Relaxed crystal structures

NbTcBe4 (F-43m), relaxed in r2SCAN:
{"group": "F-43m", "cell": {"a": 6.323}, "sites": [["Nb", "4a", 0, 0, 0], ["Tc", "4c", 0.25, 0.25, 0.25], ["Be", "16e", 0.6239, 0.6239, 0.6239]]}

CrBe4Al (P-3m1), relaxed in r2SCAN:
{"group": "P-3m1", "cell": {"a": 4.367, "c": 7.087}, "sites": [["Cr", "2d", "1/3", "2/3", 0.0559], ["Be", "1a", 0, 0, 0], ["Be", "1b", 0, 0, 0.5], ["Be", "6i", 0.1674, 0.8326, 0.7545], ["Al", "2d", "1/3", "2/3", 0.4273]]}

MoCrBe4 (P-3m1), relaxed in r2SCAN:
{"group": "P-3m1", "cell": {"a": 4.376, "c": 7.213}, "sites": [["Mo", "2d", "1/3", "2/3", 0.0631], ["Cr", "2d", "1/3", "2/3", 0.4361], ["Be", "1a", 0, 0, 0], ["Be", "1b", 0, 0, 0.5], ["Be", "6i", 0.1689, 0.8311, 0.7459]]}

TaMoBe4 (P-3m1), relaxed in r2SCAN:
{"group": "P-3m1", "cell": {"a": 4.53, "c": 7.372}, "sites": [["Ta", "2d", "1/3", "2/3", 0.071], ["Mo", "2d", "1/3", "2/3", 0.4401], ["Be", "1a", 0, 0, 0], ["Be", "1b", 0, 0, 0.5], ["Be", "6i", 0.1712, 0.8288, 0.7472]]}

NbMoBe4 (P-3m1), relaxed in r2SCAN:
{"group": "P-3m1", "cell": {"a": 4.532, "c": 7.397}, "sites": [["Nb", "2d", "1/3", "2/3", 0.0701], ["Mo", "2d", "1/3", "2/3", 0.44], ["Be", "1a", 0, 0, 0], ["Be", "1b", 0, 0, 0.5], ["Be", "6i", 0.1709, 0.8291, 0.7449]]}
